Relaxed point defects in Ca2BeN2 (C2/m)

Each is one defect in a periodic cell, named by the atoms that it adds and removes. Nearby atoms may have rearranged, and its site needn't be the most stable one. Unless it was free, the lattice is the bulk crystal's, which may come from another functional.

One interstitial N atom (Be16Ca32N33, charge +3), relaxed in r2SCAN:
81
Lattice="-10.6784 0 1.0554 -1.7303 0 -11.2319 4.474 -9.4971 -6.1436" pbc="T T T"
N 1.582 -9.439 -16.532
Be -7.339 -9.477 -15.467
N -1.116 -7.128 -14.894
N -6.414 -9.459 -14.135
Ca -3.228 -7.109 -13.922
Ca -6.437 -7.111 -13.632
N -3.241 -4.762 -13.455
N -3.249 -9.457 -13.42
Ca -8.54 -4.729 -13.098
N -8.549 -7.13 -12.661
Ca 0.079 -7.118 -12.623
Be -2.326 -9.476 -12.086
N -0.568 -9.438 -12.077
Be -2.313 -4.757 -12.126
N -0.551 -4.795 -12.118
Ca -5.1 -4.65 -12.006
Ca -10.48 -2.416 -11.457
Be -7.695 -2.347 -11.484
N -5.922 -2.315 -11.488
N -5.75 -7.108 -11.392
Be -7.649 -7.128 -11.327
Be -1.082 -9.487 -10.492
Ca -3.534 -7.144 -10.51
Be -1.07 -4.754 -10.53
N -2.831 -4.747 -10.541
Ca 1.744 -9.457 -10.426
Ca -3.676 -2.315 -9.961
Be -6.27 -7.05 -9.873
N -8.217 -2.409 -9.896
Be -6.446 -2.385 -9.901
N -7.91 -7.11 -9.706
Ca -8.923 -4.763 -9.369
Ca -9.012 -0.082 -9.4
N -0.22 -9.457 -9.112
N -0.214 -4.777 -9.143
Ca -0.35 -7.11 -8.865
Ca -0.269 -2.376 -8.752
N -5.082 -7.162 -8.506
N -5.546 -2.382 -8.54
N 2.962 -9.452 -8.263
Ca -5.606 -0.012 -8.271
N -3.969 -6.502 -8.155
Ca -2.371 -4.668 -8.229
Ca -5.561 -4.666 -8.091
Ca -2.328 -0.014 -8.052
N -2.852 -7.164 -7.819
N -2.388 -2.384 -7.783
Ca -7.664 -2.376 -7.569
Ca -7.584 -7.107 -7.455
N -7.72 -4.774 -7.18
Ca 0.988 -4.767 -6.953
Ca 1.001 -9.457 -6.948
Be 3.825 -9.483 -6.885
N -0.026 -7.112 -6.616
Be -1.665 -7.048 -6.45
Be -1.488 -2.387 -6.422
N 0.282 -2.414 -6.426
Ca -4.26 -2.315 -6.361
Ca -9.6 -0.086 -5.866
N -5.086 -9.494 -5.829
Ca -4.401 -7.138 -5.801
Be -6.865 -4.751 -5.793
N -5.105 -4.741 -5.778
Be -0.287 -7.126 -4.995
N -2.184 -7.1 -4.93
Ca 2.664 -7.119 -4.757
N -2.012 -2.314 -4.835
Be -0.24 -2.345 -4.838
Ca -2.837 -4.649 -4.315
N -7.322 -0.002 -4.349
N -7.386 -4.797 -4.205
Be -5.624 -4.758 -4.194
Ca -8.135 -2.418 -3.808
N 0.66 -2.349 -3.475
Ca 0.601 -4.728 -3.227
N -4.696 -4.767 -2.866
Ca -4.75 -2.362 -2.581
Ca -1.453 -2.356 -2.509
Ca -10.049 -0.064 -1.987
Ca -6.834 -0.064 -2.042
N -6.864 -2.352 -1.615

One interstitial N atom (Be16Ca32N33, charge -1), relaxed in r2SCAN:
81
Lattice="-10.6784 0 1.0554 -1.7303 0 -11.2319 4.474 -9.4971 -6.1436" pbc="T T T"
N 1.572 -9.474 -16.575
Ca -4.559 -9.494 -15.546
N -1.091 -7.125 -14.714
Ca -1.166 -9.478 -14.316
Ca -6.492 -7.135 -13.79
Ca -3.206 -7.119 -13.751
N -3.287 -9.476 -13.372
N -3.233 -4.759 -13.423
Ca -8.557 -4.76 -13.2
N -8.615 -7.133 -12.858
Ca 0.186 -7.116 -12.521
Be -2.263 -4.759 -12.134
N -0.507 -4.759 -12.094
Ca -5.143 -4.759 -11.95
Be -7.728 -7.151 -11.492
N -5.974 -7.178 -11.482
Ca -10.493 -2.4 -11.466
Be -7.729 -2.365 -11.493
N -5.974 -2.341 -11.484
N -2.674 -4.755 -10.566
Be -0.979 -4.758 -10.474
N -8.266 -7.156 -9.912
Be -6.496 -7.191 -9.892
Ca -3.75 -7.107 -9.898
N -8.267 -2.361 -9.914
Ca -3.749 -2.412 -9.895
Be -6.496 -2.328 -9.894
N -3.923 -4.759 -9.826
Ca -8.94 -4.759 -9.405
Be -11.81 -0.004 -9.378
N -0.132 -4.759 -9.105
Ca -0.297 -7.134 -8.742
Ca -0.3 -2.383 -8.737
N -5.634 -7.227 -8.516
N -5.635 -2.29 -8.518
Ca -5.572 -4.757 -8.282
Ca -2.328 -4.759 -8.152
Ca -2.356 -0.013 -8.128
N -10.915 -0.011 -8.017
N -2.4 -7.141 -7.768
N -2.402 -2.375 -7.765
Ca -7.706 -7.144 -7.585
Ca -7.708 -2.373 -7.587
N -7.721 -4.759 -7.245
Ca 1.071 -4.759 -6.945
Ca -4.315 -7.127 -6.421
Be -1.512 -7.135 -6.414
N 0.267 -7.122 -6.422
Ca -4.318 -2.393 -6.422
Be -1.513 -2.383 -6.412
N 0.266 -2.395 -6.419
Be -6.819 -4.758 -5.898
N -5.057 -4.76 -5.864
Be -6.862 0 -5.871
N -5.08 0.001 -5.871
Ca -9.638 -0.009 -5.846
N -2.024 -7.133 -4.83
Be -0.253 -7.129 -4.839
Ca 2.534 -7.127 -4.844
N -2.025 -2.383 -4.827
Be -0.254 -2.388 -4.836
N -7.364 -4.757 -4.297
Be -5.595 -4.759 -4.287
Ca -2.831 -4.757 -4.332
N -7.375 -0.042 -4.293
Be -5.605 -0.017 -4.293
Ca -2.828 -0.024 -4.311
Ca -8.148 -2.385 -3.789
N 0.638 -2.395 -3.478
Ca 0.619 -4.759 -3.183
N -4.703 -4.758 -2.921
N -4.712 -0.009 -2.932
Ca -4.761 -2.379 -2.56
Ca -1.477 -2.398 -2.516
N -1.557 -0.038 -2.137
Ca -10.115 -0.041 -2.027
Ca -6.834 -0.009 -1.99
N -6.885 -2.385 -1.628
Ca -3.436 -0.013 -0.761
Be -0.66 -0.019 -0.778
N -9.556 -0.02 0.276

One interstitial N atom (Be16Ca32N33, charge -3), loosely relaxed in r2SCAN:
81
Lattice="-10.6784 0 1.0554 -1.7303 0 -11.2319 4.474 -9.4971 -6.1436" pbc="T T T"
N 1.571 -9.475 -16.625
Ca -4.581 -9.453 -15.568
Be -7.345 -9.446 -15.568
N -1.074 -7.163 -14.762
N -6.46 -9.467 -14.205
Ca -3.168 -7.108 -13.814
Ca -6.492 -7.133 -13.689
N -3.171 -4.747 -13.477
N -3.275 -9.489 -13.427
Ca -8.393 -4.747 -12.855
N -8.596 -7.185 -12.797
Ca 0.189 -7.169 -12.512
Be -2.282 -4.747 -12.122
N -0.511 -4.749 -12.122
Ca -5.111 -4.752 -11.937
Ca -10.495 -2.325 -11.463
N -5.956 -7.285 -11.424
N -5.955 -2.214 -11.425
Be -7.754 -7.272 -11.337
Be -7.756 -2.224 -11.333
N 2.105 -7.234 -10.929
N -2.78 -4.747 -10.549
Be -1.024 -4.747 -10.53
N -6.578 -4.747 -10.141
Ca -3.698 -7.129 -9.953
Be -6.291 -6.424 -9.984
Be -6.282 -3.076 -9.983
Ca -3.692 -2.362 -9.955
N -8.588 -2.26 -9.874
Ca -8.859 -4.749 -9.486
N -0.188 -4.745 -9.132
Ca -0.217 -7.121 -8.83
Ca -0.221 -2.368 -8.835
N -5.518 -7.038 -8.513
N -5.514 -2.449 -8.519
Ca -5.667 -9.414 -8.301
Ca -2.318 -4.746 -8.261
Ca -5.665 -0.078 -8.293
Ca -2.345 -9.469 -8.146
Ca -2.34 -0.027 -8.15
Ca -5.654 -4.742 -8.04
N -2.37 -7.102 -7.832
N -2.369 -2.391 -7.833
Ca -7.674 -7.097 -7.693
Ca -7.663 -2.396 -7.696
Be 3.83 -9.474 -6.988
N -7.755 -4.746 -7.011
Ca 1.066 -9.46 -6.918
Ca 0.974 -4.751 -6.94
Be -1.478 -7.093 -6.479
N 0.275 -7.118 -6.476
Be -1.477 -2.399 -6.481
N 0.276 -2.378 -6.478
Ca -4.274 -7.097 -6.416
Ca -4.277 -2.399 -6.419
N -5.103 -9.421 -5.93
N -5.105 -0.072 -5.924
Ca -9.611 -0.035 -5.862
Be -6.849 -0.02 -5.93
Be -6.86 -4.745 -5.672
N -5.069 -4.747 -5.673
N -2 -7.094 -4.889
Be -0.225 -7.128 -4.893
N -2 -2.399 -4.892
Be -0.226 -2.366 -4.895
Ca 2.609 -7.079 -4.788
Ca -2.842 -4.748 -4.311
N -7.38 -0.014 -4.336
Be -5.617 -0.046 -4.331
Ca -2.853 -0.036 -4.335
N -7.338 -4.745 -4.052
Be -5.589 -4.746 -4.096
Ca -8.066 -2.41 -3.731
N 0.658 -2.33 -3.533
Ca 0.706 -4.745 -3.181
N -4.733 -0.024 -2.969
N -4.641 -4.745 -2.788
Ca -1.431 -2.389 -2.585
Ca -4.769 -2.356 -2.458
N -1.545 -0.007 -2.197
N -6.867 -2.31 -1.563

One interstitial N atom (Be16Ca32N33, charge +2, atomic moments summing to 0.7 μB), loosely relaxed in r2SCAN:
81
Lattice="-10.6784 0 1.0554 -1.7303 0 -11.2319 4.474 -9.4971 -6.1436" pbc="T T T"
N 1.577 -9.444 -16.51
Be -7.337 -9.484 -15.451
N -1.125 -7.132 -14.876
N -6.418 -9.478 -14.114
Ca -3.228 -7.109 -13.891
Ca -6.436 -7.109 -13.662
N -3.23 -4.748 -13.479
N -3.247 -9.477 -13.44
Ca -8.548 -4.735 -13.076
N -8.54 -7.133 -12.677
Ca 0.102 -7.116 -12.623
Be -2.328 -9.484 -12.102
N -0.564 -9.444 -12.098
N -0.53 -4.788 -12.144
Be -2.301 -4.74 -12.148
Ca -5.081 -4.662 -12.012
Ca -10.475 -2.414 -11.463
Be -7.696 -2.338 -11.48
N -5.924 -2.313 -11.485
N -5.755 -7.093 -11.409
Be -7.615 -7.129 -11.344
N -2.813 -4.7 -10.577
Be -1.059 -4.743 -10.554
Be -1.079 -9.493 -10.513
Ca 1.743 -9.452 -10.422
Ca -3.557 -7.134 -10.394
Ca -3.676 -2.32 -9.96
Be -6.242 -7.072 -9.859
N -8.218 -2.416 -9.894
Be -6.447 -2.395 -9.899
N -7.912 -7.13 -9.725
Ca -8.918 -4.785 -9.367
Ca -9.025 -0.064 -9.399
N -0.208 -4.78 -9.161
N -0.222 -9.463 -9.128
Ca -0.38 -7.113 -8.85
Ca -0.276 -2.386 -8.75
N -5.163 -7.167 -8.464
N -5.547 -2.391 -8.54
Ca -2.378 -4.681 -8.264
Ca -5.611 -0.012 -8.285
N 2.965 -9.461 -8.248
N -3.968 -6.452 -8.159
Ca -5.558 -4.681 -8.058
Ca -2.323 -0.012 -8.036
N -2.77 -7.167 -7.859
N -2.388 -2.391 -7.782
Ca -7.659 -2.387 -7.571
Ca -7.555 -7.111 -7.472
N -7.727 -4.779 -7.161
Ca 1 -9.454 -6.954
Ca 0.983 -4.785 -6.956
Be 3.822 -9.491 -6.864
N -0.022 -7.131 -6.596
Be -1.692 -7.071 -6.463
Be -1.488 -2.395 -6.423
N 0.283 -2.417 -6.428
Ca -4.259 -2.321 -6.362
Ca -4.377 -7.133 -5.925
Ca -9.587 -0.066 -5.867
Be -6.876 -4.741 -5.767
N -5.122 -4.7 -5.744
Be -0.319 -7.128 -4.977
N -2.179 -7.09 -4.913
Ca 2.641 -7.116 -4.753
N -2.011 -2.311 -4.837
Be -0.239 -2.337 -4.841
N -7.321 -0.015 -4.374
Ca -2.853 -4.66 -4.309
N -7.405 -4.788 -4.178
Be -5.634 -4.741 -4.173
Ca -8.14 -2.414 -3.802
N 0.657 -2.341 -3.477
Ca 0.612 -4.733 -3.244
N -4.705 -4.75 -2.842
Ca -4.75 -2.355 -2.574
Ca -1.455 -2.354 -2.516
Ca -6.84 -0.05 -2.068
Ca -10.043 -0.048 -1.965
N -6.862 -2.343 -1.612
N -9.563 -0.015 0.339

One interstitial N atom (Be16Ca32N33, charge -2, atomic moments summing to 0.7 μB), relaxed in r2SCAN:
81
Lattice="-10.6784 0 1.0554 -1.7303 0 -11.2319 4.474 -9.4971 -6.1436" pbc="T T T"
N 1.569 -9.491 -16.619
Be -7.342 -9.461 -15.561
Ca -4.568 -9.475 -15.569
N -1.08 -7.154 -14.74
N -6.453 -9.479 -14.198
Ca -3.181 -7.109 -13.796
Ca -6.495 -7.123 -13.737
N -3.28 -9.492 -13.419
N -3.193 -4.748 -13.435
Ca -8.446 -4.745 -12.968
N -8.601 -7.173 -12.823
Ca 0.192 -7.167 -12.516
N -0.52 -4.75 -12.092
Be -2.289 -4.749 -12.086
Ca -5.103 -4.746 -11.957
N -5.944 -7.197 -11.468
Ca -10.489 -2.325 -11.463
N -5.945 -2.297 -11.47
Be -7.742 -7.245 -11.39
Be -7.747 -2.25 -11.386
N 2.205 -7.203 -10.951
N -2.791 -4.748 -10.509
Be -1.038 -4.748 -10.5
N -6.578 -4.746 -10.118
Be -6.335 -6.504 -9.963
Be -6.318 -2.996 -9.969
Ca -3.683 -7.12 -9.946
Ca -3.674 -2.373 -9.948
N -8.494 -2.292 -9.897
Ca -8.92 -4.747 -9.491
N -0.183 -4.748 -9.113
Ca -0.228 -7.122 -8.79
Ca -0.225 -2.371 -8.797
N -5.529 -7.045 -8.526
N -5.525 -2.448 -8.533
Ca -5.665 -9.431 -8.279
Ca -5.661 -0.063 -8.274
Ca -2.352 -9.471 -8.152
Ca -2.301 -4.745 -8.216
Ca -2.347 -0.019 -8.156
Ca -5.569 -4.747 -8.037
N -2.375 -7.105 -7.813
N -2.374 -2.384 -7.817
Ca -7.674 -7.107 -7.672
Ca -7.671 -2.386 -7.681
N -7.721 -4.745 -7.088
Be 3.826 -9.48 -6.978
Ca 1.059 -9.481 -6.908
Ca 1.018 -4.745 -6.944
Be -1.482 -7.101 -6.459
N 0.278 -7.116 -6.455
Be -1.481 -2.389 -6.463
N 0.278 -2.375 -6.457
Ca -4.276 -7.107 -6.401
Ca -4.272 -2.385 -6.4
N -5.101 -9.434 -5.921
N -5.101 -0.058 -5.919
Ca -9.617 -0.012 -5.851
Be -6.852 -0.014 -5.922
Be -6.831 -4.745 -5.732
N -5.055 -4.745 -5.704
N -2.006 -7.102 -4.871
Be -0.232 -7.125 -4.872
N -2.006 -2.391 -4.876
Be -0.233 -2.37 -4.874
Ca 2.584 -7.095 -4.806
Ca -2.843 -4.747 -4.307
N -7.381 0 -4.331
Be -5.613 -0.031 -4.327
Ca -2.839 -0.018 -4.332
N -7.348 -4.746 -4.127
Be -5.591 -4.747 -4.136
Ca -8.095 -2.399 -3.752
N 0.648 -2.343 -3.509
Ca 0.669 -4.748 -3.158
N -4.726 -0.012 -2.964
N -4.66 -4.748 -2.813
Ca -1.457 -2.387 -2.565
Ca -4.767 -2.37 -2.505
N -1.551 -0.004 -2.187
N -6.873 -2.318 -1.591

One interstitial Ca atom (Be16Ca33N32, charge +2), loosely relaxed in r2SCAN:
81
Lattice="-10.6784 0 1.0554 -1.7303 0 -11.2319 4.474 -9.4971 -6.1436" pbc="T T T"
N 1.555 -9.49 -16.6
N -1.083 -7.141 -14.726
Ca -6.502 -7.163 -13.819
Ca -3.203 -7.136 -13.767
N -3.271 -4.758 -13.474
Ca -8.556 -4.756 -13.235
N -8.619 -7.146 -12.884
Ca 0.177 -7.147 -12.546
Be -2.401 -4.758 -12.116
Ca -5.159 -4.76 -12.035
N -0.63 -4.759 -12.013
N -5.948 -7.177 -11.521
Be -7.73 -7.141 -11.522
Ca -10.5 -2.369 -11.49
Be -7.729 -2.371 -11.525
N -5.947 -2.339 -11.523
N -3.017 -4.754 -10.609
Be -1.142 -9.491 -10.454
Be -1.218 -4.757 -10.466
Ca -3.757 -7.217 -10.079
Ca -3.759 -2.293 -10.079
N -8.251 -7.109 -9.937
Be -6.478 -7.149 -9.947
N -8.249 -2.408 -9.939
Be -6.477 -2.369 -9.948
Ca -9.114 -4.756 -9.419
Be -11.821 -0.023 -9.394
Ca -9.055 -0.021 -9.421
N -0.256 -9.457 -9.083
N -0.451 -4.756 -9.019
Ca -0.342 -7.075 -8.754
Ca -0.338 -2.435 -8.748
N -5.558 -7.134 -8.599
N -5.558 -2.389 -8.599
Ca -2.818 -4.758 -8.456
Ca -5.717 -4.762 -8.358
Ca -2.381 -9.472 -8.152
Ca -5.639 -0.011 -8.211
Ca -2.383 -0.043 -8.147
N -10.935 -0.054 -8.023
N -2.417 -7.051 -7.76
N -2.417 -2.464 -7.758
Ca -7.678 -7.148 -7.645
Ca -7.68 -2.367 -7.647
N -7.669 -4.758 -7.309
N -7.765 -0.009 -7.263
Ca 1.016 -9.464 -6.96
Be 3.811 -9.493 -6.952
Ca 1.485 -4.757 -6.812
Ca -1.077 -4.76 -6.535
Be -1.556 -7.22 -6.413
Ca -4.338 -7.109 -6.419
N 0.221 -6.91 -6.433
N 0.218 -2.609 -6.428
Ca -4.339 -2.404 -6.421
Be -1.558 -2.297 -6.408
Be -6.686 -4.757 -5.971
N -4.996 -4.758 -5.929
Ca -9.66 -0.055 -5.906
Be -6.867 -0.022 -5.901
N -5.093 -0.018 -5.892
N -2.019 -7.071 -4.852
Ca 2.573 -7.161 -4.815
Be -0.247 -7.077 -4.837
N -2.02 -2.446 -4.847
Be -0.249 -2.44 -4.832
N -7.292 -4.756 -4.388
Be -5.575 -4.758 -4.319
N -7.393 -0.022 -4.316
Ca -2.848 -0.002 -4.334
Ca -2.904 -4.759 -4.206
Ca -8.108 -2.354 -3.762
N 0.648 -2.377 -3.49
Ca 0.612 -4.759 -3.105
N -4.737 -4.756 -2.925
Ca -4.77 -2.346 -2.589
Ca -1.472 -2.378 -2.53
N -1.562 -0.007 -2.171
Ca -10.116 -0.012 -2.061
N -6.887 -2.365 -1.654
N -9.568 -0.001 0.256

One interstitial Ca atom (Be16Ca33N32, charge +1, atomic moments summing to 0.4 μB), loosely relaxed in r2SCAN:
81
Lattice="-10.6784 0 1.0554 -1.7303 0 -11.2319 4.474 -9.4971 -6.1436" pbc="T T T"
N -1.079 -7.164 -14.709
Ca -6.508 -7.154 -13.809
Ca -3.201 -7.136 -13.786
N -3.304 -4.758 -13.442
Ca -8.586 -4.756 -13.23
N -8.621 -7.144 -12.878
Ca 0.156 -7.139 -12.562
Be -2.396 -4.757 -12.113
Ca -5.166 -4.756 -12.006
N -0.623 -4.758 -12.031
N -5.952 -7.168 -11.515
Be -7.735 -7.141 -11.516
Ca -10.523 -2.376 -11.507
Be -7.734 -2.373 -11.514
N -5.951 -2.346 -11.513
N -2.99 -4.757 -10.595
Ca 1.627 -9.495 -10.482
Be -1.182 -4.758 -10.478
N -2.92 0 -10.472
Ca -3.748 -7.206 -10.065
Ca -3.749 -2.309 -10.066
N -8.249 -7.11 -9.93
Be -6.478 -7.137 -9.941
N -8.249 -2.404 -9.929
Be -6.477 -2.379 -9.94
Ca -9.097 -4.756 -9.414
Be -11.82 -0.008 -9.414
Ca -9.051 -0.021 -9.426
N -0.259 -9.484 -9.101
N -0.396 -4.758 -9.038
Ca -0.324 -7.085 -8.752
Ca -0.321 -2.43 -8.752
N -5.559 -7.124 -8.593
N -5.559 -2.395 -8.592
Ca -2.729 -4.757 -8.437
Ca -5.683 -4.758 -8.301
Ca -2.379 -9.486 -8.161
Ca -5.64 -0.015 -8.218
Ca -2.379 -0.029 -8.166
N -10.937 -0.031 -8.047
N -2.41 -7.065 -7.774
N -2.409 -2.448 -7.775
Ca -7.69 -7.146 -7.637
Ca -7.689 -2.37 -7.636
N -7.673 -4.758 -7.293
N -7.763 -0.006 -7.274
Ca 1.016 -9.458 -6.967
Ca 1.408 -4.758 -6.818
N 0.232 -7.046 -6.455
N 0.233 -2.464 -6.455
Be -1.529 -7.268 -6.432
Ca -4.308 -7.106 -6.41
Ca -1.143 -4.758 -6.38
Ca -4.307 -2.409 -6.41
Be -1.529 -2.245 -6.431
N -5.095 -9.488 -5.906
Be -6.714 -4.758 -5.949
N -5.009 -4.757 -5.908
Ca -9.662 -0.058 -5.913
Be -6.869 -0.018 -5.91
N -5.097 -0.028 -5.903
N -2.022 -7.072 -4.874
N -2.022 -2.441 -4.874
Ca 2.547 -7.164 -4.828
Be -0.23 -7.05 -4.843
Be -0.23 -2.467 -4.844
N -7.309 -4.758 -4.375
Be -5.593 -4.758 -4.303
N -7.395 -0.017 -4.326
Be -5.617 -0.01 -4.323
Ca -2.9 -4.759 -4.172
Ca -8.13 -2.357 -3.774
N 0.653 -2.357 -3.478
Ca 0.554 -4.759 -3.178
N -4.754 -4.758 -2.907
Ca -4.778 -2.361 -2.574
Ca -1.467 -2.38 -2.553
N -1.559 -0.012 -2.186
Ca -10.117 -0.006 -2.075
N -6.891 -2.368 -1.644
Be -0.664 0 -0.824

One interstitial Be atom (Be17Ca32N32, charge +2), loosely relaxed in r2SCAN:
81
Lattice="-10.6784 0 1.0554 -1.7303 0 -11.2319 4.474 -9.4971 -6.1436" pbc="T T T"
N 1.592 -9.466 -16.576
Be -7.321 -9.495 -15.516
N -1.079 -7.106 -14.731
Ca -1.127 -9.491 -14.351
Ca 2.141 -9.491 -14.258
N -6.411 -9.486 -14.172
Ca -3.199 -7.11 -13.805
Ca -6.465 -7.109 -13.745
N -3.254 -9.486 -13.382
N -3.253 -4.732 -13.384
Ca -8.536 -4.721 -13.199
N -8.586 -7.106 -12.823
Ca 0.17 -7.109 -12.56
Be -2.344 -9.494 -12.038
N -0.579 -9.467 -12.033
Be -2.343 -4.719 -12.04
N -0.576 -4.749 -12.036
Ca -5.171 -4.637 -12.045
Be -7.689 -7.107 -11.485
N -5.865 -7.106 -11.539
Ca -10.472 -2.373 -11.464
Be -7.696 -2.353 -11.495
N -5.926 -2.322 -11.5
Ca -3.663 -7.107 -10.616
N -2.871 -9.45 -10.453
Be -1.1 -9.454 -10.451
Ca 1.686 -9.455 -10.451
N -2.869 -4.762 -10.455
Be -1.098 -4.76 -10.455
Be -6.372 -7.106 -9.983
Ca -3.67 -2.343 -9.951
N -8.072 -7.108 -9.88
N -8.214 -2.395 -9.905
Be -6.445 -2.365 -9.91
Ca -8.988 -4.759 -9.391
Ca -8.965 -0.075 -9.366
N -0.229 -9.437 -9.076
N -0.227 -4.774 -9.079
N -5.343 -7.106 -8.713
Ca -0.375 -7.103 -8.722
Ca -0.278 -2.389 -8.739
N -5.546 -2.369 -8.548
N 2.97 -9.438 -8.301
Be -3.969 -7.107 -8.159
Ca -5.582 -4.696 -8.173
Ca -2.351 -4.698 -8.148
N -2.389 -2.369 -7.773
Ca -7.56 -7.106 -7.601
N -2.593 -7.106 -7.608
Ca -7.655 -2.391 -7.581
N -7.706 -4.775 -7.242
Ca 1.056 -9.458 -6.927
Be 3.842 -9.454 -6.926
Ca 1.056 -4.761 -6.931
N 0.136 -7.107 -6.441
Be -1.49 -2.364 -6.412
N 0.28 -2.396 -6.417
Ca -4.266 -2.345 -6.373
Be -1.564 -7.105 -6.337
N -5.066 -9.452 -5.87
Be -6.835 -4.76 -5.866
N -5.064 -4.764 -5.865
Ca -9.647 -0.076 -5.897
Ca -4.272 -7.111 -5.703
N -2.071 -7.105 -4.781
Be -0.246 -7.108 -4.836
Ca 2.575 -7.109 -4.815
Be -0.239 -2.354 -4.827
N -2.009 -2.321 -4.822
N -7.358 -4.748 -4.285
Be -5.591 -4.72 -4.28
Ca -2.764 -4.634 -4.278
Ca -8.141 -2.369 -3.801
N 0.658 -2.349 -3.464
Ca 0.601 -4.72 -3.121
N -4.681 -4.731 -2.937
Ca -4.751 -2.328 -2.593
Ca -1.454 -2.331 -2.497
Ca -10.056 -0.02 -2.035
Ca -6.83 -0.022 -2.001
N -6.862 -2.349 -1.626

N in place of one Ca atom (Be16Ca31N33, charge +1), relaxed in r2SCAN:
80
Lattice="-10.6784 0 1.0554 -1.7303 0 -11.2319 4.474 -9.4971 -6.1436" pbc="T T T"
N 1.94 -9.489 -16.334
Be -7.106 -9.43 -15.465
N -1.049 -7.197 -14.768
Ca 2.458 -9.483 -14.043
Ca -3.179 -7.125 -13.831
N -4.879 -8.937 -13.561
Ca -6.348 -6.993 -13.493
N -3.247 -4.845 -13.408
Ca -8.517 -4.74 -13.218
N -8.583 -7.17 -12.74
Ca 0.129 -7.172 -12.518
N -0.58 -4.816 -12.059
Be -2.625 -9.472 -11.989
Be -2.342 -4.813 -12.049
Ca -5.101 -4.593 -11.935
Be -7.671 -2.356 -11.573
N -5.911 -2.288 -11.612
Ca -10.499 -2.464 -11.488
Be -7.793 -6.98 -11.315
N -6.132 -6.591 -11.225
N 2.31 -7.172 -10.8
N -2.864 -4.665 -10.466
Be -1.095 -4.696 -10.467
N -2.977 -9.475 -10.432
Ca -3.867 -7.141 -9.994
N -8.131 -2.362 -9.965
Be -6.368 -2.351 -10.014
Ca -8.898 -0.064 -9.875
Ca -3.478 -2.307 -9.834
Be -6.593 -7.032 -9.728
Ca -8.984 -4.778 -9.407
N -0.203 -4.716 -9.108
Ca -0.309 -7.113 -8.87
N -5.49 -2.353 -8.636
N -5.636 -7.17 -8.42
Ca -0.097 -2.475 -8.434
Ca -5.553 -0.018 -8.301
Ca -2.357 -9.489 -8.238
Ca -5.595 -4.772 -8.25
Ca -2.304 -4.741 -8.144
N -10.438 -0.012 -7.959
N -2.411 -7.112 -7.819
Ca -7.588 -2.442 -7.688
N -2.331 -2.312 -7.678
Ca -7.723 -7.135 -7.416
N -7.709 -4.714 -7.26
N -8.249 -0.116 -7.202
Ca 1.109 -4.907 -6.857
Be -1.473 -7.16 -6.494
N 0.289 -7.212 -6.518
Ca -4.273 -7.064 -6.396
Ca -4.306 -2.362 -6.392
Be -1.546 -2.505 -6.255
N 0.129 -2.853 -6.171
N -5.41 -0.045 -6.052
Be -6.812 -4.727 -5.898
N -5.05 -4.71 -5.905
N -1.95 -7.22 -4.892
Be -0.19 -7.195 -4.918
Ca 2.697 -7.201 -4.743
Be -0.363 -2.491 -4.659
N -2.136 -2.367 -4.684
Be -5.684 -0.015 -4.409
N -7.343 -4.838 -4.313
Be -5.574 -4.799 -4.312
Ca -2.794 -4.754 -4.321
Ca -2.696 -0.014 -4.206
Ca -8.332 -2.35 -3.872
N 0.581 -2.376 -3.341
Ca 0.589 -4.782 -3.161
N -4.715 -0.007 -3.095
N -4.683 -4.761 -2.955
Ca -4.804 -2.387 -2.717
Ca -1.512 -2.415 -2.354
Ca -10.099 -0.017 -1.972
N -1.477 -0.034 -1.924
N -6.893 -2.364 -1.656
Ca -3.543 -0.002 -0.873
Be -0.534 -0.021 -0.612
N -9.361 -0.007 0.367

N in place of one Ca atom (Be16Ca31N33, charge +3), loosely relaxed in r2SCAN:
80
Lattice="-10.6784 0 1.0554 -1.7303 0 -11.2319 4.474 -9.4971 -6.1436" pbc="T T T"
Ca -4.583 -9.461 -15.808
Be -7.224 -9.492 -15.506
N -1.038 -6.983 -14.749
Ca 1.927 -9.485 -14.247
Ca -3.077 -7.159 -13.829
Ca -6.468 -7.141 -13.795
N -3.25 -4.774 -13.402
Ca -8.548 -4.8 -13.245
N -8.563 -7.155 -12.844
Ca 0.143 -7.171 -12.672
Be -2.061 -9.462 -11.999
Ca -5.11 -4.813 -11.984
Be -2.35 -4.734 -12.042
N -0.591 -4.73 -12.026
Be -7.7 -7.161 -11.469
N -5.898 -7.174 -11.46
Ca -10.539 -2.381 -11.519
Be -7.773 -2.421 -11.45
N -5.937 -2.42 -11.274
Ca 1.732 -9.458 -10.418
N -2.888 -4.671 -10.442
Be -1.111 -4.73 -10.444
N -2.743 -0.11 -10.419
Ca -3.698 -2.331 -9.975
N -8.191 -7.131 -9.874
Be -6.439 -7.08 -9.879
Ca -3.668 -7.071 -9.946
N -8.303 -2.34 -9.854
Be -6.687 -2.232 -9.892
Ca -9.068 -4.816 -9.512
N -0.198 -4.729 -9.083
Ca -0.532 -2.354 -8.854
Ca -0.273 -7.148 -8.774
N -5.537 -7.004 -8.52
N -5.802 -1.879 -8.362
N 2.976 -9.483 -8.248
Ca -5.62 -9.419 -8.181
Ca -5.629 -4.674 -8.19
Ca -2.34 -4.782 -8.117
N -10.723 -0.015 -8.002
N -2.375 -7.164 -7.802
N -2.551 -2.398 -7.774
N -6.21 -0.938 -7.68
Ca -7.658 -7.066 -7.55
Ca -8.278 -2.501 -7.52
N -7.21 -0.224 -7.449
N -7.708 -4.652 -7.262
Ca 1.008 -4.79 -6.906
Ca 1.075 -9.458 -6.847
N 0.311 -7.149 -6.47
Be -1.532 -2.38 -6.463
N 0.254 -2.356 -6.548
Be -1.463 -7.163 -6.443
Ca -4.268 -7.045 -6.417
Ca -4.175 -2.349 -6.12
N -4.973 -9.47 -5.876
Be -6.824 -4.67 -5.886
N -5.051 -4.66 -5.908
Ca -9.743 -0.002 -5.781
N -4.893 -0.01 -5.792
N -1.971 -7.162 -4.852
Be -0.18 -7.125 -4.87
Ca 2.556 -7.139 -4.853
N -1.986 -2.36 -4.875
Be -0.218 -2.335 -4.915
N -7.308 -0.009 -4.448
Ca -2.753 -4.792 -4.291
N -7.341 -4.744 -4.318
Be -5.562 -4.725 -4.308
Be -5.54 -0.098 -4.223
Ca -8.075 -2.406 -3.808
N 0.686 -2.294 -3.555
Ca 0.612 -4.707 -3.136
N -4.672 -4.744 -2.94
N -4.69 -0.082 -2.89
Ca -1.422 -2.365 -2.578
Ca -4.685 -2.421 -2.435
Ca -6.849 -0.01 -2.006
N -6.845 -2.401 -1.586
Be -0.559 -0.023 -0.768
